Relaxed structures: R-3m Bi(01-12) on Fm-3m K2SiF6(111)

6 cells of Bi(01-12) on 5 of K2SiF6(111), with [01-1-1] along [1-21]; the film is strained by +3.0% and +1.0% in the plane and −0.5% along its normal. The learned potential PET-MAD placed the film on the substrate, for up to three pairs of terminations. DFT then relaxed up to 6 Å on each side of the interface, with the rest of the substrate held and the rest of the film rigid, and the same atoms of each slab alone.

The interface (Bi48F120K40Si20), relaxed in r2SCAN+rVV10:
228
Lattice="0 9.6813 0 -13.9737 -4.8406 0 0 0 43.2" pbc="T T F"
K -8.387 -1.619 7.246
K -11.182 3.221 7.246
K -5.592 3.221 7.246
K -0.003 3.221 7.246
K -2.798 8.062 7.246
F -12.772 -4.15 7.349
F -11.184 -1.397 7.35
F -5.595 -1.397 7.35
F -9.977 0.691 7.349
F -4.388 0.691 7.349
F -8.389 3.443 7.35
F -2.8 3.443 7.35
F -7.183 5.531 7.349
F -1.593 5.531 7.349
F -0.005 8.284 7.35
F -12.39 0.693 7.351
F -6.801 0.693 7.351
F -1.211 0.693 7.351
F -9.595 5.533 7.351
F -4.006 5.533 7.351
Si -11.183 -0.004 8.306
Si -5.594 -0.004 8.306
Si -8.389 4.837 8.306
Si -2.799 4.837 8.306
Si -0.004 9.677 8.306
F -12.38 -0.694 9.3
F -9.988 -0.695 9.3
F -6.79 -0.694 9.3
F -4.398 -0.695 9.3
F -11.183 1.377 9.299
F -5.593 1.377 9.299
F -0.004 1.377 9.299
F -12.782 4.145 9.3
F -9.585 4.147 9.3
F -7.193 4.145 9.3
F -3.995 4.147 9.3
F -1.603 4.145 9.3
F -8.388 6.218 9.299
F -2.799 6.218 9.299
F -1.2 8.987 9.3
K -11.181 -3.232 9.514
K -8.387 1.609 9.514
K -2.797 1.609 9.514
K -5.592 6.449 9.514
K -0.002 6.449 9.514
K -11.179 0 11.807
K -5.59 0 11.807
K 0 0 11.807
K -8.384 4.841 11.807
K -2.795 4.841 11.807
F -12.38 -2.533 11.967
F -9.978 -2.533 11.967
F -8.384 0.226 11.967
F -2.795 0.226 11.967
F -12.772 2.307 11.967
F -9.586 2.307 11.967
F -7.183 2.307 11.967
F -3.996 2.307 11.967
F -1.593 2.307 11.967
F -11.179 5.067 11.967
F -5.59 5.067 11.967
F 0 5.067 11.967
F -6.791 7.148 11.967
F -4.388 7.148 11.967
F -1.201 7.148 11.967
Si -11.179 -3.227 12.948
Si -8.384 1.614 12.948
Si -2.795 1.613 12.948
Si -5.59 6.454 12.948
Si 0 6.454 12.948
F -12.38 -3.921 13.929
F -11.179 -1.84 13.929
F -5.59 -1.84 13.929
F -12.772 0.92 13.929
F -9.586 0.92 13.929
F -7.183 0.92 13.929
F -3.996 0.92 13.929
F -1.593 0.92 13.929
F -8.384 3.001 13.929
F -2.795 3.001 13.929
F -9.978 5.761 13.929
F -6.791 5.761 13.929
F -4.388 5.761 13.929
F -1.201 5.761 13.929
F 0 7.841 13.929
K -8.384 -1.613 14.089
K -11.179 3.227 14.089
K -5.59 3.227 14.089
K 0 3.227 14.089
K -2.795 8.068 14.089
K -11.179 -3.227 16.371
K -8.384 1.614 16.371
K -2.795 1.613 16.371
K -5.59 6.454 16.371
K 0 6.454 16.371
F -12.772 -0.92 16.531
F -9.586 -0.92 16.531
F -7.183 -0.92 16.531
F -3.996 -0.92 16.531
F -11.179 1.84 16.531
F -5.59 1.84 16.531
F 0 1.84 16.531
F -12.38 3.921 16.531
F -9.978 3.921 16.531
F -6.791 3.921 16.531
F -4.388 3.921 16.531
F -1.201 3.921 16.531
F -8.384 6.681 16.531
F -2.795 6.681 16.531
F -1.593 8.761 16.531
Si -8.384 -1.613 17.512
Si -11.179 3.227 17.512
Si -5.59 3.227 17.512
Si 0 3.227 17.512
Si -2.795 8.068 17.512
F -12.772 -2.307 18.493
F -9.586 -2.307 18.493
F -7.183 -2.307 18.493
F -8.384 -0.226 18.493
F -2.795 -0.226 18.493
F -12.38 2.534 18.493
F -9.978 2.534 18.493
F -6.791 2.534 18.493
F -4.388 2.534 18.493
F -1.201 2.534 18.493
F -11.179 4.614 18.493
F -5.59 4.614 18.493
F 0 4.614 18.493
F -3.996 7.374 18.493
F -1.593 7.374 18.493
K -11.179 0 18.653
K -5.59 0 18.653
K 0 0 18.653
K -8.384 4.841 18.653
K -2.795 4.841 18.653
K -13.971 -1.593 20.938
K -8.388 -1.601 20.935
K -11.172 3.232 20.933
K -5.581 3.24 20.935
K -2.797 8.072 20.933
F -12.773 -4.135 21.113
F -11.179 -1.369 21.131
F -5.593 -1.368 21.122
F -12.369 0.707 21.133
F -9.977 0.699 21.135
F -6.782 0.708 21.117
F -4.388 0.698 21.124
F -1.195 0.706 21.113
F -13.971 3.476 21.114
F -8.376 3.472 21.122
F -2.789 3.472 21.131
F -9.58 5.538 21.125
F -7.186 5.549 21.117
F -3.991 5.54 21.134
F -1.599 5.547 21.133
Si -13.971 -4.821 22.106
Si -11.176 0.011 22.131
Si -5.591 0.014 22.115
Si -8.377 4.855 22.115
Si -2.792 4.852 22.131
F -13.971 -3.428 23.061
K -11.174 -3.229 23.14
F -12.388 -0.683 23.081
F -9.969 -0.692 23.082
F -6.805 -0.677 23.066
F -4.388 -0.689 23.074
F -11.172 1.405 23.086
F -5.587 1.408 23.07
K -8.377 1.635 23.141
K -2.794 1.611 23.141
K -13.971 1.651 23.132
F -3.999 4.149 23.082
F -12.763 4.162 23.062
F -9.58 4.152 23.074
F -7.163 4.163 23.066
F -1.58 4.158 23.081
F -8.38 6.248 23.07
F -2.797 6.245 23.086
K -5.591 6.475 23.139
F -1.205 9.002 23.063
Bi -7.015 -1.698 26.398
Bi -4.687 0.28 26.42
Bi -0.002 0.28 26.416
Bi -11.623 3.137 26.364
Bi -6.946 3.142 26.399
Bi -9.291 5.121 26.419
Bi -2.337 7.978 26.364
Bi -11.661 -1.699 26.453
Bi -9.354 0.276 26.46
Bi -2.302 3.141 26.454
Bi -4.625 5.117 26.46
Bi -0.003 5.116 26.494
Bi -13.968 -4.158 29.447
Bi -6.998 -2.117 29.425
Bi -4.655 0.692 29.445
Bi -11.645 2.741 29.406
Bi -6.987 2.723 29.426
Bi -9.306 5.534 29.445
Bi -2.339 7.581 29.405
Bi -11.653 -2.136 29.463
Bi -13.966 0.731 29.491
Bi -9.31 0.714 29.468
Bi -2.333 2.704 29.463
Bi -4.65 5.555 29.468
Bi -13.962 -4.278 32.894
Bi -11.633 -1.459 32.894
Bi -6.976 -1.459 32.894
Bi -13.962 0.563 32.894
Bi -9.305 0.563 32.894
Bi -4.647 0.563 32.894
Bi -11.633 3.382 32.894
Bi -6.976 3.382 32.894
Bi -2.318 3.382 32.894
Bi -9.305 5.404 32.894
Bi -4.647 5.404 32.894
Bi -2.318 8.222 32.894
Bi -13.964 -3.813 35.947
Bi -11.634 -1.82 35.929
Bi -6.976 -1.82 35.929
Bi -13.964 1.027 35.947
Bi -9.306 1.027 35.947
Bi -4.648 1.027 35.947
Bi -11.634 3.021 35.929
Bi -6.976 3.021 35.929
Bi -2.318 3.021 35.929
Bi -9.306 5.868 35.947
Bi -4.648 5.868 35.947
Bi -2.318 7.861 35.929

The strained slab of R-3m Bi(01-12) alone (Bi48), relaxed in r2SCAN+rVV10:
48
Lattice="0 9.6813 0 -13.9737 -4.8406 0 0 0 23.04" pbc="T T F"
Bi -11.651 -1.625 6.782
Bi -6.992 -1.624 6.781
Bi -9.326 0.364 6.764
Bi -4.667 0.365 6.764
Bi -0.009 0.364 6.765
Bi -11.649 3.216 6.782
Bi -6.993 3.215 6.781
Bi -2.335 3.216 6.781
Bi -9.325 5.206 6.764
Bi -4.668 5.205 6.765
Bi -0.01 5.205 6.765
Bi -2.334 8.057 6.782
Bi -11.653 -2.028 9.806
Bi -6.995 -2.028 9.806
Bi -9.317 0.793 9.8
Bi -4.659 0.794 9.8
Bi -0.002 0.793 9.801
Bi -11.652 2.813 9.806
Bi -6.995 2.813 9.806
Bi -2.337 2.813 9.806
Bi -9.317 5.634 9.8
Bi -4.66 5.634 9.801
Bi -0.001 5.634 9.801
Bi -2.337 7.653 9.806
Bi -13.959 -4.141 13.259
Bi -11.63 -1.323 13.259
Bi -6.972 -1.323 13.259
Bi -13.959 0.699 13.259
Bi -9.301 0.699 13.259
Bi -4.643 0.699 13.259
Bi -11.63 3.518 13.259
Bi -6.972 3.518 13.259
Bi -2.314 3.518 13.259
Bi -9.301 5.54 13.259
Bi -4.643 5.54 13.259
Bi -2.314 8.359 13.259
Bi -13.96 -3.677 16.313
Bi -11.63 -1.683 16.295
Bi -6.973 -1.683 16.295
Bi -13.96 1.164 16.313
Bi -9.302 1.164 16.313
Bi -4.645 1.164 16.313
Bi -11.63 3.157 16.295
Bi -6.973 3.157 16.295
Bi -2.315 3.157 16.295
Bi -9.302 6.004 16.313
Bi -4.645 6.004 16.313
Bi -2.315 7.998 16.295
